Relaxed structures from a DFT study of CO adsorbed on hydroxylated monoclinic ZrO2(-111), with 4.5 bridging OH per nm²

They can include metastable forms and reference structures, such as a clean host or a free molecule. Learned potentials proposed many of the starting structures, and made any amorphous part.

A slab (CH12O79Zr36), relaxed in r2SCAN+rVV10 with the first 45 atoms held:
128
Lattice="11.9703 0 0 -4.9808 11.1149 0 0 0 27" pbc="T T F"
H 0.136 2.003 5.001
H 6.455 5.707 5.001
H 0.808 9.414 5
H 7.439 2.711 5.131
H 1.79 6.416 5.131
H -3.862 10.115 5.135
O -0.314 2.757 5.399
O 6.005 6.461 5.4
O 0.357 10.167 5.4
O 7.946 3.331 5.665
O 2.297 7.037 5.664
O -3.355 10.739 5.665
O 10.665 0.424 6.316
O 5.014 4.129 6.315
O -0.636 7.834 6.316
O 4.149 0.677 6.63
O 8.146 0.699 6.563
Zr 9.684 2.355 6.648
O -1.501 4.382 6.631
O 2.496 4.404 6.561
Zr 4.033 6.059 6.648
O -3.155 8.109 6.562
O 4.819 8.087 6.63
Zr -1.617 9.764 6.647
Zr 3.741 2.632 7.046
Zr -1.91 6.337 7.046
Zr 4.411 10.042 7.046
Zr 6.226 0.108 7.101
Zr 0.575 3.813 7.1
Zr 6.894 7.518 7.101
O 1.75 2.014 7.175
O 8.07 5.719 7.178
O 2.42 9.424 7.178
Zr 0.501 0.4 7.405
Zr 6.821 4.106 7.405
Zr 1.17 7.811 7.405
O 5.89 2.14 7.743
O 0.24 5.845 7.743
O 6.559 9.55 7.743
O -0.659 2.231 8.026
O 5.661 5.936 8.027
O 0.011 9.641 8.027
O 8.57 3.07 8.241
O 2.919 6.775 8.241
O -2.731 10.48 8.24
O 3.798 3.015 8.987
O -1.855 6.72 8.99
O 4.468 10.421 8.989
O 6.687 0.196 9.317
O 1.033 3.903 9.318
O 7.359 7.606 9.322
O 0.241 0.313 9.546
O 6.562 4.02 9.546
O 0.911 7.726 9.546
Zr 5.563 2.03 9.844
Zr 6.234 9.438 9.845
Zr -0.095 5.741 9.853
O 4.245 0.465 10.006
O -1.407 4.167 10.01
O 4.917 7.874 10.01
Zr -0.283 2.341 10.167
Zr 6.039 6.046 10.171
Zr 0.387 9.75 10.169
Zr 8.619 3.556 10.262
Zr 2.97 7.262 10.259
Zr -2.681 10.968 10.259
O 9.741 1.724 10.419
O 4.093 5.431 10.42
O -1.558 9.139 10.421
Zr 8.425 0.159 10.584
Zr 2.773 3.865 10.58
Zr -2.865 7.564 10.598
O 1.774 1.878 10.878
O 8.096 5.579 10.889
O 2.448 9.284 10.883
O 7.301 1.993 11.112
O 1.654 5.702 11.111
O -3.995 9.404 11.117
O 4.539 2.879 11.44
O 5.21 10.289 11.442
O -1.113 6.58 11.451
O -0.228 2.831 12.194
O 6.091 6.539 12.198
O 0.453 10.26 12.19
O 8.993 3.656 12.396
O 3.347 7.369 12.394
O -2.309 11.089 12.391
O 8.096 0.048 12.691
O 2.446 3.754 12.684
O -3.211 7.454 12.707
Zr 1.524 1.785 13.02
Zr 7.846 5.483 13.025
Zr 2.196 9.191 13.018
O 0.937 7.588 13.247
O 0.268 0.179 13.26
Zr 7.765 2.083 13.328
O 6.587 3.881 13.26
Zr 2.113 5.789 13.317
Zr -3.538 9.501 13.319
Zr 4.599 3.263 13.377
Zr -1.054 6.97 13.42
Zr 5.269 10.668 13.38
O -1.463 8.953 13.74
O 9.839 1.513 13.797
Zr -1.351 3.535 13.785
O 4.184 5.221 13.798
Zr 4.968 7.245 13.787
Zr -0.681 10.966 13.773
O 5.841 1.491 13.867
O 0.201 5.179 13.855
O 6.51 8.903 13.87
O 3.321 1.77 14.119
O -2.329 5.453 14.12
O 3.989 9.173 14.12
O 0.391 2.56 14.766
O 6.709 6.268 14.767
O 1.044 9.959 14.768
O 8.644 3.13 15.034
O 2.993 6.847 15.031
O -2.638 10.539 15.033
H 0.903 3.195 15.277
H 7.217 6.907 15.278
H 1.554 10.579 15.301
H 1.891 0.172 15.44
H 8.189 3.882 15.428
H 2.565 7.619 15.42
C -0.445 7.361 15.917
O -0.081 7.609 16.952

A slab (CH12O79Zr36), relaxed in r2SCAN+rVV10 with the first 45 atoms held:
128
Lattice="11.9703 0 0 -4.9808 11.1149 0 0 0 27" pbc="T T F"
H 0.136 2.003 5.001
H 6.455 5.707 5.001
H 0.808 9.414 5
H 7.439 2.711 5.131
H 1.79 6.416 5.131
H -3.862 10.115 5.135
O -0.314 2.757 5.399
O 6.005 6.461 5.4
O 0.357 10.167 5.4
O 7.946 3.331 5.665
O 2.297 7.037 5.664
O -3.355 10.739 5.665
O 10.665 0.424 6.316
O 5.014 4.129 6.315
O -0.636 7.834 6.316
O 4.149 0.677 6.63
O 8.146 0.699 6.563
Zr 9.684 2.355 6.648
O -1.501 4.382 6.631
O 2.496 4.404 6.561
Zr 4.033 6.059 6.648
O -3.155 8.109 6.562
O 4.819 8.087 6.63
Zr -1.617 9.764 6.647
Zr 3.741 2.632 7.046
Zr -1.91 6.337 7.046
Zr 4.411 10.042 7.046
Zr 6.226 0.108 7.101
Zr 0.575 3.813 7.1
Zr 6.894 7.518 7.101
O 1.75 2.014 7.175
O 8.07 5.719 7.178
O 2.42 9.424 7.178
Zr 0.501 0.4 7.405
Zr 6.821 4.106 7.405
Zr 1.17 7.811 7.405
O 5.89 2.14 7.743
O 0.24 5.845 7.743
O 6.559 9.55 7.743
O -0.659 2.231 8.026
O 5.661 5.936 8.027
O 0.011 9.641 8.027
O 8.57 3.07 8.241
O 2.919 6.775 8.241
O -2.731 10.48 8.24
O 3.798 3.011 8.989
O -1.852 6.72 8.987
O 4.465 10.425 8.99
O 6.689 0.196 9.323
O 1.036 3.9 9.316
O 7.353 7.608 9.319
O 0.242 0.316 9.546
O 6.561 4.018 9.546
O 0.911 7.725 9.546
Zr 5.565 2.029 9.844
Zr -0.088 5.735 9.844
Zr 6.224 9.446 9.854
O 4.247 0.464 10.01
O -1.405 4.17 10.006
O 4.913 7.872 10.011
Zr -0.283 2.341 10.168
Zr 6.036 6.046 10.167
Zr 0.389 9.752 10.17
Zr 8.62 3.559 10.259
Zr 2.968 7.261 10.262
Zr -2.68 10.966 10.259
O 9.743 1.729 10.421
O 4.091 5.429 10.419
O -1.558 9.136 10.419
Zr 8.436 0.154 10.598
Zr 2.775 3.863 10.584
Zr -2.877 7.57 10.581
O 1.778 1.875 10.883
O 8.094 5.584 10.878
O 2.445 9.284 10.889
O 7.306 1.994 11.117
O 1.65 5.698 11.112
O -3.996 9.407 11.111
O 4.54 2.879 11.442
O -1.112 6.584 11.44
O 5.207 10.286 11.451
O -0.216 2.851 12.19
O 6.091 6.536 12.195
O 0.44 10.244 12.198
O 8.991 3.679 12.391
O 3.342 7.361 12.396
O -2.304 11.074 12.394
O 8.09 0.045 12.707
O 2.446 3.752 12.691
O -3.205 7.459 12.684
Zr 1.526 1.781 13.018
Zr 7.844 5.49 13.02
Zr 2.195 9.188 13.025
O 0.268 0.178 13.248
Zr 7.762 2.091 13.319
O 6.588 3.884 13.26
Zr 2.115 5.788 13.328
O 0.936 7.587 13.26
Zr -3.538 9.494 13.318
Zr 4.599 3.258 13.38
Zr -1.052 6.969 13.377
Zr 5.266 10.675 13.42
O 9.838 1.544 13.739
Zr -1.351 3.557 13.772
O 4.188 5.218 13.796
Zr 4.969 7.24 13.785
O -1.467 8.926 13.798
Zr -0.683 10.95 13.787
O 5.84 1.493 13.87
O 0.19 5.196 13.867
O 6.52 8.885 13.855
O 3.319 1.763 14.12
O -2.33 5.475 14.119
O 3.99 9.158 14.12
O 0.374 2.55 14.768
O 6.71 6.265 14.766
O 1.058 9.973 14.767
O 8.663 3.128 15.033
O 2.994 6.835 15.034
O -2.658 10.552 15.032
H 0.884 3.17 15.3
H 7.223 6.898 15.28
H 1.566 10.614 15.277
H 1.894 0.208 15.42
H 8.211 3.876 15.441
H 2.538 7.587 15.428
C 5.85 11.091 15.92
O 11.169 0.253 16.956

A slab (CH12O79Zr36), relaxed in r2SCAN+rVV10 with the first 45 atoms held:
128
Lattice="11.9703 0 0 -4.9808 11.1149 0 0 0 27" pbc="T T F"
H 0.136 2.003 5.001
H 6.455 5.707 5.001
H 0.808 9.414 5
H 7.439 2.711 5.131
H 1.79 6.416 5.131
H -3.862 10.115 5.135
O -0.314 2.757 5.399
O 6.005 6.461 5.4
O 0.357 10.167 5.4
O 7.946 3.331 5.665
O 2.297 7.037 5.664
O -3.355 10.739 5.665
O 10.665 0.424 6.316
O 5.014 4.129 6.315
O -0.636 7.834 6.316
O 4.149 0.677 6.63
O 8.146 0.699 6.563
Zr 9.684 2.355 6.648
O -1.501 4.382 6.631
O 2.496 4.404 6.561
Zr 4.033 6.059 6.648
O -3.155 8.109 6.562
O 4.819 8.087 6.63
Zr -1.617 9.764 6.647
Zr 3.741 2.632 7.046
Zr -1.91 6.337 7.046
Zr 4.411 10.042 7.046
Zr 6.226 0.108 7.101
Zr 0.575 3.813 7.1
Zr 6.894 7.518 7.101
O 1.75 2.014 7.175
O 8.07 5.719 7.178
O 2.42 9.424 7.178
Zr 0.501 0.4 7.405
Zr 6.821 4.106 7.405
Zr 1.17 7.811 7.405
O 5.89 2.14 7.743
O 0.24 5.845 7.743
O 6.559 9.55 7.743
O -0.659 2.231 8.026
O 5.661 5.936 8.027
O 0.011 9.641 8.027
O 8.57 3.07 8.241
O 2.919 6.775 8.241
O -2.731 10.48 8.24
O 3.797 3.014 8.988
O -1.854 6.717 8.988
O 4.466 10.423 8.988
O 6.686 0.197 9.318
O 1.034 3.901 9.317
O 7.355 7.604 9.318
O 0.242 0.315 9.545
O 6.562 4.019 9.547
O 0.911 7.725 9.546
Zr 5.563 2.031 9.845
Zr -0.089 5.735 9.843
Zr 6.231 9.44 9.843
O 4.246 0.465 10.01
O -1.405 4.168 10.015
O 4.917 7.873 10.012
Zr -0.283 2.34 10.17
Zr 6.036 6.044 10.171
Zr 0.386 9.75 10.17
Zr 8.618 3.554 10.266
Zr 2.969 7.263 10.262
Zr -2.681 10.967 10.261
O 9.742 1.725 10.42
O 4.091 5.432 10.419
O -1.56 9.136 10.419
Zr 8.423 0.16 10.586
Zr 2.774 3.865 10.584
Zr -2.876 7.569 10.585
O 1.776 1.876 10.884
O 8.097 5.577 10.888
O 2.447 9.286 10.885
O 7.301 1.994 11.118
O 1.651 5.7 11.111
O -3.999 9.405 11.111
O 4.54 2.886 11.439
O -1.11 6.588 11.439
O 5.209 10.29 11.438
O -0.226 2.837 12.197
O 6.093 6.535 12.198
O 0.443 10.245 12.192
O 8.993 3.653 12.402
O 3.347 7.366 12.396
O -2.303 11.072 12.394
O 8.1 0.051 12.69
O 2.445 3.755 12.689
O -3.206 7.46 12.689
Zr 1.529 1.781 13.024
Zr 7.846 5.483 13.025
Zr 2.194 9.193 13.025
O 0.27 0.178 13.25
Zr 7.765 2.077 13.347
O 6.593 3.878 13.276
Zr 2.118 5.791 13.327
O 0.94 7.588 13.258
Zr -3.533 9.496 13.326
Zr 4.599 3.26 13.377
Zr -1.048 6.969 13.377
Zr 5.274 10.669 13.374
O 5.832 1.491 13.847
O 9.846 1.515 13.809
Zr -1.342 3.548 13.785
O 4.189 5.221 13.797
Zr 4.969 7.245 13.789
O -1.46 8.926 13.795
Zr -0.678 10.952 13.787
O 0.194 5.198 13.866
O 6.514 8.905 13.866
O 3.321 1.767 14.12
O -2.323 5.472 14.113
O 3.997 9.174 14.117
O 0.394 2.563 14.764
O 6.716 6.272 14.766
O 1.065 9.987 14.754
O 8.672 3.162 15.042
O 3.003 6.846 15.031
O -2.651 10.55 15.028
H 1.601 10.648 15.215
H 0.906 3.181 15.296
H 7.224 6.905 15.284
H 1.877 0.186 15.429
H 8.222 3.92 15.433
H 2.551 7.599 15.43
C 8.325 0.622 16.154
O 9.06 0.629 17.007

A slab (CH12O79Zr36), relaxed in r2SCAN+rVV10 with the first 45 atoms held:
128
Lattice="11.9703 0 0 -4.9808 11.1149 0 0 0 27" pbc="T T F"
H 0.136 2.003 5.001
H 6.455 5.707 5.001
H 0.808 9.414 5
H 7.439 2.711 5.131
H 1.79 6.416 5.131
H -3.862 10.115 5.135
O -0.314 2.757 5.399
O 6.005 6.461 5.4
O 0.357 10.167 5.4
O 7.946 3.331 5.665
O 2.297 7.037 5.664
O -3.355 10.739 5.665
O 10.665 0.424 6.316
O 5.014 4.129 6.315
O -0.636 7.834 6.316
O 4.149 0.677 6.63
O 8.146 0.699 6.563
Zr 9.684 2.355 6.648
O -1.501 4.382 6.631
O 2.496 4.404 6.561
Zr 4.033 6.059 6.648
O -3.155 8.109 6.562
O 4.819 8.087 6.63
Zr -1.617 9.764 6.647
Zr 3.741 2.632 7.046
Zr -1.91 6.337 7.046
Zr 4.411 10.042 7.046
Zr 6.226 0.108 7.101
Zr 0.575 3.813 7.1
Zr 6.894 7.518 7.101
O 1.75 2.014 7.175
O 8.07 5.719 7.178
O 2.42 9.424 7.178
Zr 0.501 0.4 7.405
Zr 6.821 4.106 7.405
Zr 1.17 7.811 7.405
O 5.89 2.14 7.743
O 0.24 5.845 7.743
O 6.559 9.55 7.743
O -0.659 2.231 8.026
O 5.661 5.936 8.027
O 0.011 9.641 8.027
O 8.57 3.07 8.241
O 2.919 6.775 8.241
O -2.731 10.48 8.24
O 3.797 3.012 8.988
O -1.853 6.719 8.987
O 4.466 10.423 8.991
O 6.688 0.196 9.321
O 1.036 3.9 9.316
O 7.353 7.608 9.318
O 0.241 0.315 9.546
O 6.561 4.019 9.546
O 0.911 7.725 9.546
Zr 5.563 2.03 9.844
Zr -0.088 5.735 9.844
Zr 6.228 9.443 9.849
O 4.247 0.464 10.011
O -1.405 4.169 10.008
O 4.915 7.873 10.013
Zr -0.283 2.34 10.169
Zr 6.036 6.046 10.169
Zr 0.388 9.75 10.171
Zr 8.619 3.558 10.26
Zr 2.968 7.261 10.262
Zr -2.681 10.966 10.261
O 9.742 1.728 10.42
O 4.091 5.429 10.418
O -1.558 9.136 10.419
Zr 8.429 0.157 10.593
Zr 2.774 3.864 10.585
Zr -2.877 7.57 10.583
O 1.778 1.874 10.883
O 8.094 5.583 10.88
O 2.446 9.284 10.886
O 7.304 1.995 11.115
O 1.651 5.698 11.111
O -3.997 9.406 11.111
O 4.541 2.881 11.442
O -1.112 6.584 11.44
O 5.209 10.29 11.451
O -0.218 2.844 12.192
O 6.091 6.536 12.196
O 0.441 10.242 12.197
O 8.992 3.674 12.392
O 3.343 7.361 12.395
O -2.303 11.073 12.394
O 8.089 0.044 12.698
O 2.446 3.752 12.69
O -3.205 7.459 12.686
Zr 1.528 1.78 13.019
Zr 7.844 5.489 13.022
Zr 2.196 9.187 13.024
O 0.27 0.179 13.253
Zr 7.766 2.087 13.321
O 6.591 3.882 13.265
Zr 2.115 5.788 13.328
O 0.937 7.585 13.257
Zr -3.536 9.496 13.323
Zr 4.601 3.259 13.381
Zr -1.051 6.966 13.378
Zr 5.269 10.671 13.399
O 9.838 1.531 13.748
Zr -1.352 3.55 13.775
O 4.189 5.218 13.797
Zr 4.969 7.244 13.787
O -1.465 8.924 13.797
Zr -0.68 10.95 13.788
O 5.842 1.491 13.868
O 0.191 5.195 13.866
O 6.517 8.894 13.855
O 3.322 1.763 14.119
O -2.329 5.472 14.118
O 3.993 9.164 14.115
O 0.378 2.551 14.769
O 6.711 6.269 14.765
O 1.061 9.971 14.765
O 8.669 3.127 15.034
O 2.997 6.84 15.031
O -2.647 10.553 15.032
H 0.885 3.166 15.31
H 7.222 6.898 15.285
H 1.571 10.602 15.284
H 1.909 0.21 15.423
H 8.219 3.877 15.439
H 2.543 7.592 15.429
O 5.802 11.063 16.024
C 11.339 0.551 16.8
